Relaxed structures: F-43m LiZnP(110) on C2/m Sb2AsS2(20-1)

4 cells of LiZnP(110) on 2 of Sb2AsS2(20-1), with [1-10] along [010]; the film is strained by +0.5% and −2.0% in the plane and +0.2% along its normal. The learned potential PET-MAD placed the film on the substrate, for up to three pairs of terminations. DFT then relaxed up to 6 Å on each side of the interface, with the rest of the substrate held and the rest of the film rigid, and the same atoms of each slab alone.

The interface (20 As, 44 Li, 44 P, 40 S, 40 Sb and 44 Zn atoms), relaxed in r2SCAN+rVV10:
232
Lattice="3.9435 0 0 0 22.8737 0 0 0 61.44" pbc="T T F"
Sb 1.966 3.237 6.895
Sb 3.937 14.673 6.895
S 0 0.344 7.074
As 3.937 5.046 7.093
Sb 0.001 9.792 7.091
S 1.972 11.781 7.074
As 1.966 16.483 7.093
Sb 1.973 21.229 7.091
S 1.972 7.943 7.333
S 0 19.38 7.333
S 1.973 2.508 9.248
S 0.001 13.945 9.248
Sb 0 0.656 9.486
As 3.938 5.412 9.488
S 0.003 10.097 9.511
Sb 1.972 12.093 9.486
As 1.966 16.848 9.488
S 1.975 21.534 9.511
Sb 1.966 7.231 9.714
Sb 3.938 18.668 9.714
Sb 0 3.336 12.268
Sb 1.972 14.772 12.268
S 1.972 0.44 12.507
As 1.972 5.158 12.518
Sb 1.972 9.87 12.525
S 0 11.877 12.507
As 0 16.595 12.518
Sb 0 21.307 12.525
S 0 8.025 12.785
S 1.972 19.462 12.785
S 0 2.624 14.667
S 1.972 14.061 14.667
Sb 1.972 0.779 14.927
As 1.972 5.491 14.934
S 1.972 10.209 14.945
Sb 0 12.216 14.927
As 0 16.928 14.934
S 0 21.646 14.945
Sb 0 7.313 15.184
Sb 1.972 18.75 15.184
Sb 1.972 3.448 17.702
Sb 0 14.885 17.702
S 0 0.552 17.942
S 1.972 11.989 17.942
As 0 5.27 17.953
Sb 0 9.982 17.959
As 1.972 16.707 17.953
Sb 1.972 21.419 17.959
S 1.972 8.138 18.219
S 0 19.574 18.219
S 1.972 2.736 20.102
S 0 14.173 20.102
Sb 0 0.891 20.361
As 0 5.604 20.368
S 0 10.322 20.379
Sb 1.972 12.328 20.361
As 1.972 17.041 20.368
S 1.972 21.759 20.379
Sb 1.972 7.426 20.619
Sb 0 18.863 20.619
Sb 0 3.561 23.137
Sb 1.972 14.998 23.137
S 1.972 0.665 23.376
As 1.972 5.383 23.387
Sb 1.972 10.095 23.394
S 0 12.102 23.376
As 0 16.82 23.387
Sb 0 21.532 23.394
S 0 8.25 23.654
S 1.972 19.687 23.654
S 0 2.849 25.536
S 1.972 14.286 25.536
Sb 1.972 1.004 25.796
As 1.972 5.716 25.802
S 1.972 10.434 25.814
Sb 0 12.441 25.796
As 0 17.153 25.802
S 0 21.871 25.814
Sb 0 7.539 26.053
Sb 1.972 18.975 26.053
Sb 0.041 15.172 28.647
Sb 1.964 3.732 28.654
S 0.139 0.799 28.818
As 3.924 5.559 28.776
Sb 3.714 10.269 28.795
S 1.87 12.235 28.802
As 2.025 16.999 28.766
Sb 2.225 21.707 28.8
S 1.882 8.406 29.1
S 0.122 19.843 29.103
S 2.065 3.024 31.102
S 3.89 14.463 31.098
As 3.925 5.863 31.189
As 2.033 17.294 31.184
Sb 0.321 1.064 31.293
S 3.88 10.558 31.253
Sb 1.713 12.5 31.284
S 2.073 21.985 31.257
Sb 1.934 7.666 31.485
Sb 0.082 19.1 31.482
Li 3.157 15.848 33.234
Li 2.952 4.391 33.251
Li 3.112 10.062 33.729
Li 3.025 21.488 33.723
P 1.062 0.197 34.246
P 1.094 5.849 34.231
P 1.141 11.644 34.241
P 1.096 17.285 34.236
Zn 3.068 6.985 34.626
Zn 3.067 18.429 34.618
Zn 3.034 1.323 34.671
Zn 3.113 12.77 34.669
P 3.056 3.092 36.21
Zn 1.092 4.479 36.198
P 3.076 8.797 36.171
Zn 1.106 10.202 36.197
P 3.091 14.53 36.215
Zn 1.111 15.916 36.202
P 3.067 20.23 36.175
Zn 1.095 21.634 36.2
Li 1.075 1.655 36.325
Li 1.103 7.338 36.289
Li 1.128 13.094 36.325
Li 1.095 18.772 36.291
Li 3.069 4.446 38.243
Li 3.079 10.154 38.233
Li 3.079 15.884 38.245
Li 3.068 21.591 38.234
P 1.096 0.175 38.26
Zn 3.064 1.614 38.251
P 1.098 5.905 38.261
Zn 3.072 7.328 38.257
P 1.108 11.612 38.259
Zn 3.083 13.051 38.251
P 1.106 17.341 38.264
Zn 3.074 18.764 38.258
Li 1.101 1.6 40.267
P 3.074 3.047 40.268
Zn 1.102 4.48 40.266
Li 1.101 7.318 40.267
P 3.074 8.765 40.268
Zn 1.102 10.199 40.266
Li 1.101 13.037 40.267
P 3.074 14.483 40.268
Zn 1.102 15.917 40.266
Li 1.101 18.755 40.267
P 3.074 20.202 40.268
Zn 1.102 21.636 40.266
P 1.102 0.187 42.285
Zn 3.074 1.621 42.283
Li 3.073 4.459 42.283
P 1.102 5.906 42.285
Zn 3.074 7.34 42.283
Li 3.073 10.177 42.283
P 1.102 11.624 42.285
Zn 3.074 13.058 42.283
Li 3.073 15.896 42.283
P 1.102 17.343 42.285
Zn 3.074 18.776 42.283
Li 3.073 21.614 42.283
Li 1.101 1.6 44.3
P 3.074 3.047 44.301
Zn 1.102 4.48 44.299
Li 1.101 7.318 44.3
P 3.074 8.765 44.301
Zn 1.102 10.199 44.299
Li 1.101 13.037 44.3
P 3.074 14.483 44.301
Zn 1.102 15.917 44.299
Li 1.101 18.755 44.3
P 3.074 20.202 44.301
Zn 1.102 21.636 44.299
P 1.102 0.187 46.318
Zn 3.074 1.621 46.316
Li 3.073 4.459 46.316
P 1.102 5.906 46.318
Zn 3.074 7.34 46.316
Li 3.073 10.177 46.316
P 1.102 11.624 46.318
Zn 3.074 13.058 46.316
Li 3.073 15.896 46.316
P 1.102 17.343 46.318
Zn 3.074 18.776 46.316
Li 3.073 21.614 46.316
Li 1.101 1.6 48.333
P 3.074 3.047 48.334
Zn 1.102 4.48 48.332
Li 1.101 7.318 48.333
P 3.074 8.765 48.334
Zn 1.102 10.199 48.332
Li 1.101 13.037 48.333
P 3.074 14.483 48.334
Zn 1.102 15.917 48.332
Li 1.101 18.755 48.333
P 3.074 20.202 48.334
Zn 1.102 21.636 48.332
P 1.102 0.179 50.323
Zn 3.073 1.61 50.329
Li 3.074 4.452 50.342
P 1.102 5.897 50.323
Zn 3.073 7.329 50.329
Li 3.074 10.17 50.342
P 1.102 11.615 50.323
Zn 3.073 13.047 50.329
Li 3.074 15.889 50.342
P 1.102 17.334 50.323
Zn 3.073 18.765 50.329
Li 3.074 21.607 50.342
Li 1.102 1.649 52.276
Li 1.102 7.368 52.276
Li 1.102 13.086 52.276
Li 1.102 18.805 52.276
P 3.074 3.084 52.385
Zn 1.103 4.529 52.385
P 3.074 8.802 52.385
Zn 1.103 10.247 52.385
P 3.074 14.521 52.385
Zn 1.103 15.966 52.385
P 3.074 20.239 52.385
Zn 1.103 21.684 52.385
Zn 3.074 1.288 53.949
Zn 3.074 7.006 53.949
Zn 3.074 12.725 53.949
Zn 3.074 18.443 53.949
P 1.101 0.173 54.388
P 1.101 5.892 54.388
P 1.101 11.61 54.388
P 1.101 17.329 54.388
Li 3.072 4.411 54.573
Li 3.072 10.129 54.573
Li 3.072 15.848 54.573
Li 3.072 21.566 54.573

The strained slab of F-43m LiZnP(110) alone (44 Li, 44 P and 44 Zn atoms), relaxed in r2SCAN+rVV10:
132
Lattice="3.9435 0 0 0 22.8737 0 0 0 33.6" pbc="T T F"
Li 3.083 4.367 6.484
Li 3.083 10.086 6.483
Li 3.084 15.804 6.484
Li 3.083 21.522 6.484
P 1.112 0.157 6.68
P 1.112 5.875 6.68
P 1.112 11.594 6.68
P 1.112 17.312 6.681
Zn 3.083 1.263 7.146
Zn 3.083 6.981 7.146
Zn 3.083 12.7 7.146
Zn 3.083 18.418 7.146
P 3.083 3.058 8.71
Zn 1.112 4.501 8.683
P 3.083 8.777 8.71
Zn 1.112 10.219 8.683
P 3.083 14.495 8.71
Zn 1.112 15.937 8.683
P 3.083 20.214 8.71
Zn 1.112 21.656 8.683
Li 1.112 1.613 8.8
Li 1.112 7.332 8.799
Li 1.111 13.05 8.8
Li 1.112 18.769 8.8
Li 3.083 4.425 10.747
Li 3.083 10.143 10.747
Li 3.084 15.862 10.747
Li 3.083 21.58 10.747
P 1.111 0.163 10.765
Zn 3.083 1.589 10.768
P 1.111 5.881 10.765
Zn 3.083 7.308 10.768
P 1.111 11.6 10.765
Zn 3.083 13.026 10.768
P 1.111 17.318 10.765
Zn 3.083 18.744 10.768
Li 1.11 1.577 12.768
P 3.083 3.024 12.77
Zn 1.111 4.458 12.768
Li 1.11 7.295 12.768
P 3.083 8.742 12.77
Zn 1.111 10.176 12.768
Li 1.11 13.014 12.768
P 3.083 14.461 12.77
Zn 1.111 15.895 12.768
Li 1.11 18.732 12.768
P 3.083 20.179 12.77
Zn 1.111 21.613 12.768
P 1.111 0.165 14.786
Zn 3.083 1.598 14.784
Li 3.082 4.436 14.785
P 1.111 5.883 14.786
Zn 3.083 7.317 14.784
Li 3.082 10.155 14.785
P 1.111 11.601 14.786
Zn 3.083 13.035 14.784
Li 3.082 15.873 14.785
P 1.111 17.32 14.786
Zn 3.083 18.754 14.784
Li 3.082 21.592 14.785
Li 1.11 1.577 16.801
P 3.083 3.024 16.803
Zn 1.111 4.458 16.801
Li 1.11 7.295 16.801
P 3.083 8.742 16.803
Zn 1.111 10.176 16.801
Li 1.11 13.014 16.801
P 3.083 14.461 16.803
Zn 1.111 15.895 16.801
Li 1.11 18.732 16.801
P 3.083 20.179 16.803
Zn 1.111 21.613 16.801
P 1.111 0.165 18.819
Zn 3.083 1.598 18.817
Li 3.082 4.436 18.818
P 1.111 5.883 18.819
Zn 3.083 7.317 18.817
Li 3.082 10.155 18.818
P 1.111 11.601 18.819
Zn 3.083 13.035 18.817
Li 3.082 15.873 18.818
P 1.111 17.32 18.819
Zn 3.083 18.754 18.817
Li 3.082 21.592 18.818
Li 1.11 1.577 20.834
P 3.083 3.024 20.836
Zn 1.111 4.458 20.834
Li 1.11 7.295 20.834
P 3.083 8.742 20.836
Zn 1.111 10.176 20.834
Li 1.11 13.014 20.834
P 3.083 14.461 20.836
Zn 1.111 15.895 20.834
Li 1.11 18.732 20.834
P 3.083 20.179 20.836
Zn 1.111 21.613 20.834
P 1.111 0.156 22.825
Zn 3.083 1.587 22.831
Li 3.083 4.429 22.843
P 1.111 5.874 22.825
Zn 3.083 7.306 22.831
Li 3.083 10.148 22.843
P 1.111 11.592 22.825
Zn 3.083 13.024 22.831
Li 3.083 15.866 22.843
P 1.111 17.311 22.825
Zn 3.083 18.743 22.831
Li 3.083 21.584 22.843
Li 1.111 1.627 24.777
Li 1.111 7.345 24.777
Li 1.111 13.063 24.777
Li 1.111 18.782 24.777
P 3.083 3.061 24.887
Zn 1.112 4.506 24.886
P 3.083 8.779 24.887
Zn 1.112 10.224 24.886
P 3.083 14.498 24.887
Zn 1.112 15.943 24.886
P 3.083 20.216 24.887
Zn 1.112 21.661 24.886
Zn 3.083 1.265 26.451
Zn 3.083 6.984 26.451
Zn 3.083 12.702 26.451
Zn 3.083 18.42 26.451
P 1.111 0.151 26.889
P 1.111 5.869 26.889
P 1.111 11.587 26.889
P 1.111 17.306 26.889
Li 3.081 4.388 27.074
Li 3.081 10.107 27.074
Li 3.081 15.825 27.074
Li 3.081 21.543 27.074
